Relaxed point defects in Ni2Si3P3 (R-3)

Each is one defect in a periodic cell, named by the atoms that it adds and removes. Nearby atoms may have rearranged, and its site needn't be the most stable one. Unless it was free, the lattice is the bulk crystal's, which may come from another functional.

One interstitial He atom (HeNi16P24Si24), relaxed in r2SCAN with the lattice free:
65
Lattice="5.5536 -9.6192 0 5.5536 9.6192 0 0 -25.6511 9.1086" pbc="T T T"
He 0 0 0
Si 4.386 -4.785 0.053
Si 7.505 -3.428 0.053
Si 4.77 -1.406 0.053
P 6.379 -6.911 0.893
P 1.932 -2.069 0.893
P 8.349 -0.639 0.893
Ni 2.776 -8.016 1.139
Ni 0 -3.207 1.139
Ni 5.554 -3.206 1.138
Ni 2.777 1.603 1.139
P 2.751 -5.775 1.387
P 9.18 -4.349 1.387
P 4.73 0.505 1.387
Si 6.338 -5.004 2.224
Si 3.604 -2.987 2.224
Si 6.718 -1.628 2.224
Si 4.381 -11.202 2.336
Si 7.51 -9.843 2.336
Si 4.769 -7.812 2.336
P 6.377 -13.332 3.168
P 1.926 -8.476 3.168
P 8.357 -7.049 3.168
Ni 2.777 -14.428 3.416
Ni 0 -9.619 3.416
Ni 5.554 -9.619 3.416
Ni 2.777 -4.81 3.416
P 2.747 -12.189 3.666
P 9.183 -10.764 3.666
P 4.731 -5.904 3.666
Si 6.338 -11.421 4.5
Si 3.601 -9.397 4.5
Si 6.722 -8.039 4.5
Si 4.385 -17.612 4.608
Si 7.506 -16.254 4.608
Si 4.77 -14.23 4.608
P 6.376 -19.747 5.443
P 1.925 -14.887 5.443
P 8.36 -13.462 5.443
Ni 2.777 -20.842 5.693
Ni 0 -16.032 5.693
Ni 5.554 -16.032 5.692
Ni 2.777 -11.222 5.693
P 2.75 -18.602 5.941
P 9.181 -17.175 5.941
P 4.73 -12.319 5.941
Si 6.338 -17.839 6.773
Si 3.597 -15.808 6.773
Si 6.726 -14.449 6.773
Si 4.389 -24.023 6.884
Si 7.503 -22.664 6.884
Si 4.769 -20.647 6.884
P 6.377 -26.156 7.721
P 1.928 -21.302 7.721
P 8.356 -19.876 7.721
Ni 2.777 -27.255 7.97
Ni 0 -22.444 7.97
Ni 5.554 -22.445 7.971
Ni 2.776 -17.635 7.97
P 2.758 -25.012 8.216
P 9.175 -23.582 8.216
P 4.728 -18.74 8.216
Si 6.337 -24.245 9.055
Si 3.602 -22.223 9.055
Si 6.721 -20.866 9.055
